Relaxed structures from a DFT study of interstitial O near the interface of amorphous HfO2 on amorphous In3GaZn2O8

They can include metastable forms and reference structures, such as a clean host or a free molecule. Learned potentials proposed many of the starting structures, and made any amorphous part.

A periodic cell (Ga10Hf40In30O161Zn20, charge +2), relaxed in HSE06:
261
Lattice="11 0 0 0 11 0 0 0 26.6804" pbc="T T T"
O 4.346 5.758 0.34
In 1.72 9.241 0.283
O 5.055 0.003 0.525
Ga 0.842 4.074 0.741
O 3.481 8.277 0.729
O 10.517 5.393 0.915
In 9.646 1.825 0.952
Zn 5.076 1.875 1.075
O 0.404 7.789 1.125
O 7.021 5.309 1.441
Zn 6.914 7.403 1.433
O 7.439 9.654 1.478
O 8.867 7.356 1.587
In 9.634 9.398 1.799
In 1.901 0.941 1.95
O 0.602 2.592 1.903
O 0.722 10.207 1.928
O 1.942 5.054 1.975
In 4.853 9.517 1.975
In 3.669 6.514 2.114
Zn 7.225 0.405 2.28
In 8.898 5.275 2.337
O 3.566 2.156 2.405
Ga 0.74 6.458 2.398
O 9.247 0.409 2.48
O 6.429 2.274 2.509
Zn 5.932 4.126 2.457
O 9.172 3.215 2.761
O 5.383 7.626 2.772
O 3.127 10.41 2.954
Zn 3.021 3.807 3.269
O 2.127 7.342 3.282
O 4.6 5.034 3.466
O 5.791 10.703 3.561
O 10.514 5.944 3.66
In 1.571 9.236 3.743
Zn 4.253 0.874 3.806
Zn 7.778 2.417 3.935
O 10.293 9.105 3.902
In 10.993 3.401 3.974
O 7.916 5.656 4.224
O 0.659 1.325 4.296
In 9.973 0.128 4.516
In 5.781 6.591 4.653
In 9.254 7.397 4.662
O 1.856 3.939 4.786
O 8.038 0.673 4.942
O 7.291 8.099 4.915
In 6.651 9.947 5.333
O 3.48 1.363 5.456
O 7.087 3.096 5.639
O 9.809 3.685 5.644
O 3.868 6.903 5.744
Ga 8.105 4.662 5.813
O 1.893 9.209 5.812
In 1.535 1.297 6.22
In 2.615 5.259 6.19
O 6.324 5.483 6.314
O 4.756 9.736 6.361
O 10.713 0.07 6.538
O 9.923 7.97 6.538
Ga 3.416 8.457 6.589
Ga 4.257 0.453 6.847
Zn 5.514 3.595 6.796
In 7.655 1.457 6.914
Zn 0.336 9.21 6.976
O 7.464 10.397 7.216
O 5.593 1.577 7.371
O 3.831 4.206 7.444
O 8.804 5.361 7.417
O 1.017 5.544 7.434
In 10.55 4.011 7.65
O 2.745 0.423 7.882
O 0.846 2.321 7.93
Ga 9.157 7.095 7.908
O 9.075 2.31 8.094
Zn 6.504 6.032 8.112
O 2.996 8.144 8.418
In 10.329 0.59 8.561
O 7.567 7.597 8.729
O 6.392 4.061 8.771
O 0.573 9.776 8.903
Zn 1.373 6.65 8.976
In 7.089 9.708 9.089
O 10.392 7.049 9.274
Zn 5.441 1.302 9.353
Zn 2.134 2.085 9.36
In 4.387 4.465 9.456
In 2.678 10.01 9.457
O 4.939 10.395 9.615
O 5.35 6.412 9.708
O 9.116 10.067 9.739
O 7.284 1.216 9.784
O 4.029 2.473 9.834
In 8.046 3.353 9.764
O 10.052 4.27 9.773
O 2.718 5.611 10.133
Ga 10.563 8.787 10.273
O 10.463 1.242 10.51
In 3.719 7.401 10.458
O 1.339 7.841 10.734
O 2.38 0.527 10.848
Ga 9.801 5.939 10.781
In 7.017 7.085 10.971
O 6.676 9.124 11.098
O 1.693 3.028 11.181
O 8.022 5.288 11.153
In 8.567 0.586 11.262
O 9.184 7.695 11.348
In 10.658 3.082 11.562
O 3.527 9.089 11.572
Ga 5.143 10.083 11.566
Zn 0.732 0.389 11.786
In 3.649 1.987 11.849
O 8.581 2.719 11.778
In 2.075 4.895 12.03
O 10.926 9.66 12.035
O 4.044 4.07 12.105
O 10.897 5.263 12.143
O 5.388 0.851 12.282
O 5.414 6.745 12.448
In 1.49 8.339 12.774
Zn 8.133 4.259 12.904
In 9.256 8.826 13.126
O 8.246 10.8 13.131
O 10.959 1.499 13.184
Ga 5.041 5.114 13.181
O 2.337 6.466 13.435
O 5.415 9.707 13.535
O 6.452 4.117 13.752
O 2.903 1.56 13.873
O 1.199 4.014 13.927
O 10.789 7.588 13.887
Zn 5.989 7.864 13.926
O 7.844 7.772 14.117
Hf 6.332 0.393 14.216
O 2.249 0.428 14.385
O 9.294 4.636 14.409
Hf 0.044 5.695 14.368
Zn 9.646 0.598 14.66
Hf 1 2.286 14.739
O 2.247 8.659 14.789
Zn 3.96 9.585 14.793
O 4.387 5.278 14.951
O 5.331 1.971 15.11
Hf 3.08 6.802 15.394
O 10.99 10.421 15.376
O 7.884 0.394 15.533
Zn 8.377 6.809 15.618
O 4.865 7.946 15.609
O 2.835 0.027 15.661
O 10.283 2.35 15.695
Hf 5.904 3.944 15.718
O 1.49 5.753 15.963
O 5.397 10.635 15.996
O 2.353 2.434 16.289
O 10.047 6.006 16.269
O 7.533 2.862 16.412
Hf 9.256 3.962 16.447
O 7.048 5.472 16.352
Hf 1.107 9.549 16.632
Hf 4.284 1.39 16.767
O 7.607 7.94 17.096
O 4.678 3.401 17.247
Hf 5.778 8.93 17.219
O 2.414 7.777 17.307
Hf 7.81 1.044 17.409
O 10.707 8.262 17.453
O 0.093 4.098 17.628
Hf 0.619 6.393 17.747
O 9.401 10.714 17.761
Hf 1.964 3.343 17.992
O 5.896 1.281 18.203
O 8.626 4.693 18.236
O 9.271 2.118 18.311
Hf 7.081 6.038 18.343
O 1.273 10.686 18.325
O 5.245 7.393 18.375
Hf 8.957 8.843 18.412
O 4.369 9.897 18.444
O 7.119 10.037 18.473
O 3.372 1.929 18.655
O 2.153 5.193 18.772
O 0.913 2.112 19.171
Hf 10.492 0.566 19.253
O 5.932 4.816 19.254
Hf 5.237 2.999 19.431
Hf 3.529 8.133 19.362
Hf 10.021 3.69 19.497
O 8.3 7.202 19.532
O 10.649 5.861 19.555
O 1.439 7.704 19.752
Hf 2.503 0.659 20.046
O 10 9.493 20.025
Hf 5.845 10.661 20.033
O 6.83 2.438 20.453
O 4.505 1.025 20.685
O 9.839 1.931 20.743
Hf 1.502 5.786 20.706
O 3.588 6.578 20.672
O 2.689 9.689 20.703
O 8.678 4.51 20.754
O 5.038 9.016 20.856
O 0.661 0.163 20.976
O 0.489 3.985 21.05
O 4.322 3.681 21.141
Hf 9.268 6.352 21.192
Hf 0.686 9.067 21.221
O 7.297 10.617 21.342
O 2.315 1.901 21.681
O 0.089 6.978 21.913
Hf 7.448 3.47 22
Hf 0.347 2.127 22.089
O 8.021 7.633 22.117
Hf 4.388 5.49 22.235
O 6.404 5.206 22.388
O 2.254 5.638 22.574
Hf 3.898 9.114 22.591
Hf 4.145 2.133 22.652
Hf 8.192 9.55 22.678
O 1.961 8.558 22.822
O 10.208 9.408 22.805
O 4.213 0.011 23.096
O 8.847 5.387 23.096
O 6.177 2.337 23.239
O 8.851 2.638 23.287
O 4.814 7.367 23.256
O 4.031 4.036 23.627
O 0.601 0.67 23.719
O 0.416 3.235 23.81
Hf 7.246 6.602 23.817
Hf 1.349 6.876 23.868
O 7.271 8.665 24.272
O 8.613 10.935 24.251
O 3.203 1.801 24.539
Hf 9.713 4.205 24.55
Hf 7.518 1.715 24.697
Hf 10.505 10.251 24.702
O 3.752 9.187 24.836
O 6.131 0.199 24.943
O 10.924 5.909 24.916
O 5.742 5.797 25.002
O 2.814 6.311 25.066
O 0.593 8.509 25.248
Hf 4.127 0.102 25.258
Hf 1.175 1.896 25.264
O 8.044 3.514 25.506
O 8.396 6.274 25.499
Hf 3.866 4.336 25.601
Hf 4.492 7.394 25.616
Hf 7.293 9.898 26.089
O 10.856 0.57 26.199
O 10.601 3.123 26.2
O 9.3 9.157 26.22
O 2.173 3.509 26.267
Zn 6.766 4.703 26.315
O 5.286 3.166 26.361
Hf 10.021 7.113 26.369
O 2.387 0.288 26.508
O 7.949 0.965 26.642
O 6.053 8.296 26.562

A periodic cell (Ga20Hf80In60O321Zn40, charge +2), relaxed in HSE06:
521
Lattice="11 11 0 -11 11 0 0 0 26.6804" pbc="T T T"
O 4.339 5.773 0.336
In 1.716 9.246 0.267
O 4.343 16.776 0.327
In 1.717 20.243 0.28
O -5.954 11.015 0.523
O 5.052 11.022 0.53
Ga 0.842 4.072 0.736
O -7.519 8.289 0.72
O 3.473 8.284 0.725
Ga 0.827 15.083 0.757
O -0.482 5.394 0.907
O -0.498 16.398 0.923
In -1.348 1.824 0.951
In -1.369 12.829 0.957
O 0.403 7.791 1.117
Zn -5.924 12.881 1.086
Zn 5.067 12.885 1.099
O 0.405 18.788 1.121
O -3.976 5.313 1.425
Zn -4.096 7.399 1.419
Zn 6.909 7.408 1.436
O -3.972 16.312 1.443
O -3.577 9.669 1.475
O 7.442 9.666 1.472
O -2.141 7.355 1.569
O -2.139 18.364 1.58
In -1.389 9.401 1.787
In -1.369 20.401 1.804
O 0.602 2.587 1.896
O 0.7 10.216 1.902
In -9.094 11.941 1.929
In 1.898 11.947 1.949
O 0.601 13.597 1.917
O 0.717 21.211 1.921
O 1.942 5.052 1.967
In -6.149 9.521 1.967
In 4.849 9.524 1.967
O 1.938 16.075 1.967
In 3.664 6.523 2.116
In 3.664 17.527 2.103
In -2.105 5.273 2.33
Zn -3.785 11.408 2.312
Zn 7.223 11.416 2.277
Ga 0.732 6.453 2.385
O -7.437 13.157 2.416
O 3.563 13.157 2.427
Zn 5.934 15.134 2.442
In -2.101 16.284 2.361
Ga 0.738 17.472 2.411
O -1.767 11.415 2.48
O 9.247 11.413 2.483
O -4.568 13.28 2.516
O 6.446 13.288 2.503
Zn -5.064 15.133 2.458
O -1.823 3.217 2.763
O -5.619 7.63 2.763
O 5.379 7.633 2.766
O -1.828 14.219 2.773
O -7.884 10.413 2.949
O 3.115 10.413 2.927
Zn 3.023 3.815 3.274
O 2.11 7.35 3.266
Zn 3.02 14.821 3.261
O 2.132 18.362 3.276
O 4.603 16.043 3.448
O 4.602 5.039 3.457
O 5.78 10.717 3.546
O -0.494 5.944 3.648
O -5.23 10.702 3.565
In 1.529 9.248 3.685
O -0.503 16.992 3.666
Zn -6.771 11.869 3.822
Zn 4.219 11.854 3.839
In 1.564 20.247 3.755
O -0.755 9.097 3.876
Zn 7.776 13.423 3.947
O -0.706 20.116 3.91
In -0.004 3.406 3.981
Zn -3.23 13.446 3.96
In 0.001 14.351 4
O -3.091 5.643 4.224
O -3.1 16.65 4.242
O 0.647 1.333 4.317
O 0.66 12.283 4.299
In -1.061 11.12 4.515
In 9.963 11.134 4.528
In -5.236 6.582 4.655
In 5.772 6.6 4.663
In -1.77 7.387 4.654
In -1.754 18.41 4.68
O 1.856 3.964 4.782
O 1.847 14.987 4.753
O -3.733 8.095 4.905
O 7.288 8.114 4.873
O -2.997 11.684 4.939
O 8.031 11.676 4.944
In -4.374 9.94 5.338
In 6.638 9.953 5.32
O -7.541 12.336 5.477
O 3.47 12.338 5.496
O -1.188 3.695 5.647
O -1.199 14.677 5.643
O 3.826 6.927 5.66
O 1.841 9.313 5.731
O -3.932 14.119 5.665
O 7.088 14.082 5.659
Ga -2.901 4.653 5.826
O -9.119 9.195 5.826
Ga -2.901 15.674 5.843
O 3.856 17.889 5.751
In 2.597 5.291 6.197
In 1.525 12.126 6.242
In -9.48 12.266 6.244
In 2.61 16.233 6.214
O -4.682 5.471 6.31
O 4.743 9.722 6.312
O -6.264 9.725 6.371
O -4.678 16.539 6.357
O -1.086 7.918 6.528
Ga 3.35 8.49 6.501
O -0.365 11.037 6.522
Ga -7.599 8.437 6.611
O 10.708 11.046 6.55
O -1.097 18.96 6.563
Zn -5.484 14.631 6.85
Zn 5.508 14.569 6.819
Ga -6.751 11.442 6.876
Ga 4.252 11.416 6.896
In 7.642 12.435 6.94
In -3.371 12.452 6.925
Zn 0.311 9.181 6.957
Zn 0.328 20.187 7.003
O -3.576 10.392 7.217
O 7.462 10.371 7.202
O -2.207 5.328 7.443
O -5.433 12.595 7.378
O 5.582 12.559 7.389
O -2.179 16.335 7.435
O 3.83 4.272 7.465
O 1.024 5.53 7.475
O 3.834 15.196 7.466
O 1.012 16.511 7.458
In -0.439 4.006 7.659
In -0.442 14.964 7.664
O 0.846 2.305 7.947
Ga -1.835 7.063 7.925
O 2.731 11.29 7.895
O -8.261 11.403 7.911
O 0.84 13.249 7.907
Ga -1.855 18.066 7.932
O -1.911 2.295 8.085
Zn -4.533 6.004 8.113
O -1.942 13.313 8.082
O 2.832 8.123 8.236
Zn -4.579 17.079 8.175
O -8.009 8.119 8.434
In -0.694 11.587 8.564
In 10.316 11.565 8.575
O -3.447 7.566 8.715
O 7.557 7.584 8.757
O 0.473 9.766 8.845
O 6.369 15.031 8.78
O -4.642 15.105 8.796
O 0.571 20.758 8.927
Zn 1.484 6.752 8.956
Zn 1.367 17.608 9.009
In -3.947 9.681 9.091
In 7.053 9.683 9.082
O -0.583 7.028 9.283
O -0.616 18.03 9.29
Zn -5.569 12.342 9.37
Zn 5.433 12.296 9.396
Zn 2.118 12.936 9.355
Zn -8.856 13.055 9.364
In 4.34 4.54 9.483
In 2.619 9.796 9.507
In -8.321 9.974 9.49
In 4.353 15.392 9.501
O -6.049 10.426 9.609
O 5.015 10.37 9.577
O -5.681 6.362 9.702
O 9.099 10.033 9.719
O -1.956 10.065 9.748
O 7.301 12.219 9.747
In -2.968 3.327 9.759
O -0.963 4.244 9.782
O 5.317 6.459 9.839
O -3.729 12.25 9.774
O -6.984 13.526 9.844
In -2.97 14.369 9.76
O -0.962 15.25 9.786
O 3.992 13.408 9.881
O 2.7 5.699 10.217
Ga -0.492 8.811 10.242
O 2.696 16.564 10.172
Ga -0.447 19.767 10.294
O -0.547 1.196 10.532
In -7.294 7.337 10.518
O -0.569 12.231 10.508
O 1.345 8.05 10.695
O 2.302 11.436 10.729
Ga -1.22 5.92 10.763
O -8.614 11.539 10.849
Ga -1.188 16.912 10.801
O 1.327 18.81 10.75
In -4.026 7.024 10.954
In 7.06 7.114 11.021
In 3.82 7.225 11.115
O -4.388 9.052 11.088
O 1.677 3.03 11.207
O -3 5.244 11.154
O 6.703 9.142 11.168
In 8.531 11.534 11.247
O 1.65 13.948 11.169
O -2.978 16.301 11.173
O -1.871 7.664 11.302
In -2.443 11.608 11.269
O -1.786 18.684 11.383
In -0.367 3.053 11.536
O -7.487 9.09 11.524
Ga 5.18 10.143 11.543
O 3.581 9.173 11.57
Ga -5.874 10.079 11.555
In -0.377 14.04 11.618
O -2.429 2.68 11.784
Zn -10.254 11.367 11.804
Zn 0.746 11.395 11.838
O -2.483 13.729 11.771
In 3.544 12.885 11.921
In -7.352 13.013 11.853
O -0.211 9.693 12.037
O 4.021 4.108 12.146
In 2.019 4.893 12.062
O 4.046 14.999 12.096
In 2.073 15.776 12.063
O -0.061 20.642 12.064
O -0.142 5.277 12.158
O 5.445 11.892 12.234
O -0.097 16.207 12.153
O -5.636 11.85 12.28
O -5.666 6.694 12.429
O 5.442 6.798 12.549
In 1.361 8.393 12.758
In 1.438 19.261 12.797
Zn -2.919 4.2 12.906
Zn -2.908 15.254 12.91
In -1.89 8.811 13.046
O 2.628 6.649 13.148
O -2.903 10.743 13.075
O 8.242 10.732 13.09
O 0.025 1.541 13.197
O -0.239 12.467 13.165
Ga 5.015 16.05 13.187
In -1.722 19.804 13.191
Ga 4.983 5.154 13.268
O 2.307 17.391 13.449
O -5.629 9.698 13.527
O 2.586 11.956 13.548
O 5.25 9.867 13.679
O 6.422 15.072 13.79
O -4.586 15.155 13.773
O -0.294 7.607 13.852
Zn -5.084 7.839 13.892
O -8.083 12.552 13.885
O 1.214 14.819 13.908
O -0.227 18.466 13.891
O 1.224 4.162 13.969
Zn 5.933 8.072 14.011
O -3.225 7.67 14.054
O -3.207 18.791 14.129
Hf -4.674 11.377 14.191
Hf 6.368 11.452 14.225
Zn 3.413 10.358 14.327
Hf 0.09 16.549 14.35
O -1.777 4.593 14.431
Hf -0.089 5.729 14.393
O -8.792 11.459 14.425
O -1.72 15.592 14.396
O 2.243 8.787 14.649
Zn 9.778 11.614 14.592
Hf 1.067 2.401 14.729
Zn -1.318 11.695 14.731
Hf 1.145 12.957 14.685
Zn -7.066 9.584 14.805
O 2.243 19.628 14.771
O 4.362 16.253 14.95
O 4.333 5.332 15.008
O 5.202 12.928 15.102
O -5.657 12.975 15.114
Hf 3.132 7.023 15.338
O -0.047 21.263 15.29
O 0.42 10.908 15.398
O 8.043 11.598 15.383
Hf 3.069 17.773 15.394
O -3.072 11.371 15.502
Zn -2.738 6.747 15.604
O -6.149 7.942 15.608
Zn -2.621 17.776 15.592
O -0.62 2.382 15.7
O 4.887 7.999 15.669
O -8.182 11.031 15.672
O -0.61 13.378 15.69
Hf -5.098 14.967 15.738
O 1.439 6.005 15.825
Hf 5.814 14.89 15.765
O -5.587 10.633 15.987
O 1.527 16.66 15.967
O 5.872 10.778 16.198
O 2.424 13.338 16.232
O -0.932 16.953 16.236
O 2.396 2.49 16.278
O -1.026 5.998 16.278
O 3.114 10.723 16.278
O -4.065 5.465 16.384
O -3.457 13.855 16.389
O 7.463 13.856 16.444
Hf -1.692 14.905 16.422
O -3.984 16.494 16.363
Hf -1.777 3.901 16.46
Hf 1.072 20.496 16.618
Hf 1.371 9.753 16.68
Hf -6.699 12.393 16.763
Hf 4.325 12.215 16.857
O 7.616 7.939 17.094
O -3.38 7.958 17.062
Hf -5.207 8.929 17.206
Hf 5.783 8.945 17.216
O 2.474 7.859 17.273
Hf 7.761 11.943 17.318
O -6.296 14.394 17.269
O 4.623 14.411 17.326
O 2.392 18.751 17.283
O -0.227 8.331 17.401
Hf -3.181 12.035 17.389
O -0.299 19.21 17.454
O 0.112 4.118 17.595
O 0.117 15.097 17.638
Hf 0.647 6.483 17.679
O -1.562 10.726 17.725
O 9.41 10.686 17.69
Hf 0.609 17.331 17.717
Hf 2.016 14.308 17.905
Hf 1.966 3.364 17.993
O -1.756 2.1 18.247
O -2.388 4.681 18.228
O -5.094 12.276 18.201
O -2.351 15.688 18.213
O -9.753 10.673 18.29
O 5.927 12.289 18.33
O -1.737 13.114 18.302
Hf -3.904 17.032 18.346
Hf -3.941 6.035 18.352
O -5.747 7.401 18.373
O 5.288 7.4 18.439
Hf -1.976 8.841 18.35
O -6.623 9.899 18.429
O -3.858 10.05 18.449
Hf -2.047 19.827 18.413
O 4.468 9.914 18.535
O 1.281 10.693 18.478
O 7.176 10.021 18.552
O -7.632 12.93 18.646
O 2.169 5.233 18.717
O 3.359 12.894 18.683
O 2.16 16.153 18.77
O 0.903 2.108 19.134
Hf -0.526 0.566 19.201
O 0.907 13.148 19.157
Hf -0.504 11.581 19.264
O -5.042 15.802 19.27
O 5.945 15.836 19.32
Hf -7.464 8.142 19.36
Hf 3.61 8.158 19.406
Hf -5.758 13.996 19.429
Hf -0.984 3.688 19.455
O -0.334 5.897 19.51
O -2.685 7.218 19.497
Hf 5.226 14.011 19.452
Hf -0.954 14.693 19.477
O -2.676 18.19 19.539
O -0.335 16.857 19.553
O 1.486 7.736 19.741
O 1.457 18.708 19.763
O -0.996 9.495 20.009
Hf -5.144 10.671 20.01
Hf -8.507 11.666 20.028
O -0.998 20.512 20.011
Hf 5.871 10.705 20.053
Hf 2.495 11.69 20.103
O -4.174 13.419 20.46
O 6.816 13.476 20.513
O -1.164 1.944 20.701
O -2.296 4.519 20.743
Hf 1.511 5.808 20.659
O 3.606 6.569 20.673
O -8.313 9.704 20.691
O -6.498 12.023 20.672
O 4.505 12.056 20.737
O -1.172 12.947 20.738
O -2.323 15.508 20.736
Hf 1.516 16.776 20.684
O 3.603 17.588 20.661
O -5.965 9.027 20.842
O 2.706 9.722 20.753
O 5.056 9.034 20.915
O -10.349 11.178 20.946
O 0.505 3.991 20.996
O 0.637 11.19 21.021
Hf -1.717 6.369 21.142
O -6.68 14.682 21.138
O 0.464 15.002 21.084
Hf 0.699 9.086 21.207
O 4.287 14.702 21.155
Hf -1.717 17.339 21.189
Hf 0.685 20.075 21.203
O -3.707 10.617 21.335
O 7.302 10.646 21.398
O -8.689 12.905 21.666
O 2.296 12.934 21.731
O 0.097 6.991 21.884
O 0.095 17.984 21.91
Hf -3.539 14.47 21.985
Hf 7.468 14.504 22.017
Hf 0.337 2.138 22.056
O -2.964 7.634 22.102
Hf 0.319 13.149 22.107
O -2.971 18.62 22.119
Hf 4.385 5.493 22.239
Hf 4.389 16.503 22.229
O -4.596 5.229 22.389
O -4.597 16.201 22.39
O 2.245 5.634 22.547
Hf -7.103 9.128 22.578
Hf 3.895 9.142 22.612
Hf -6.855 13.135 22.639
O 2.261 16.653 22.563
Hf -2.799 9.549 22.661
Hf 8.196 9.536 22.683
Hf 4.147 13.159 22.666
O 1.957 8.562 22.828
O -0.785 9.414 22.801
O 1.961 19.575 22.814
O -0.785 20.409 22.799
O -2.15 5.378 23.079
O -6.783 11.022 23.09
O 4.199 11.04 23.127
O -2.151 16.375 23.091
O -4.82 13.341 23.233
O -2.124 2.627 23.282
O -6.194 7.386 23.255
O 4.797 7.369 23.274
O 6.185 13.37 23.267
O -2.134 13.636 23.281
O 4.026 4.035 23.627
O 4.036 15.062 23.638
O 0.592 0.68 23.698
O 0.601 11.681 23.736
O 0.421 3.247 23.787
Hf -3.738 6.607 23.805
Hf 1.35 6.871 23.84
O 0.412 14.249 23.837
Hf -3.751 17.591 23.813
Hf 1.345 17.887 23.849
O -2.387 10.938 24.239
O -3.72 8.67 24.26
O 7.271 8.652 24.278
O 8.616 10.92 24.259
Hf -1.283 4.213 24.54
O -7.804 12.801 24.527
O 3.211 12.837 24.572
Hf -1.29 15.218 24.561
Hf -0.497 10.258 24.697
Hf -3.48 12.715 24.684
Hf 7.532 12.712 24.685
Hf -0.486 21.254 24.691
O -7.252 9.201 24.83
O -0.07 5.913 24.906
O 3.749 9.206 24.854
O -4.871 11.202 24.938
O 6.138 11.202 24.947
O -0.073 16.92 24.916
O -5.245 5.819 24.998
O 5.743 5.798 25.006
O 2.813 6.314 25.052
O 2.81 17.322 25.057
Hf 1.171 1.907 25.239
O 0.584 8.513 25.243
O 0.598 19.517 25.243
Hf -6.876 11.11 25.253
Hf 4.13 11.125 25.27
Hf 1.169 12.905 25.279
O -2.959 3.521 25.487
O -2.59 6.275 25.483
O -2.967 14.515 25.496
O -2.596 17.258 25.494
Hf 3.864 4.347 25.6
Hf -6.507 7.401 25.596
Hf 4.491 7.402 25.609
Hf 3.847 15.342 25.607
Hf -3.71 9.907 26.082
Hf 7.301 9.9 26.084
O -0.14 0.578 26.183
O -0.399 3.127 26.189
O -1.707 9.163 26.217
O -0.156 11.576 26.203
O -0.412 14.129 26.218
O -1.694 20.157 26.217
O 2.172 3.512 26.257
Zn -4.245 4.697 26.302
O 2.157 14.523 26.283
Zn -4.235 15.703 26.32
Hf -0.973 7.119 26.358
O -5.724 14.177 26.375
O 5.269 14.192 26.395
Hf -0.98 18.116 26.372
O -8.614 11.293 26.502
O 2.379 11.299 26.511
O -4.951 8.308 26.553
O 6.048 8.306 26.565
O -3.053 11.969 26.629
O 7.958 11.973 26.637
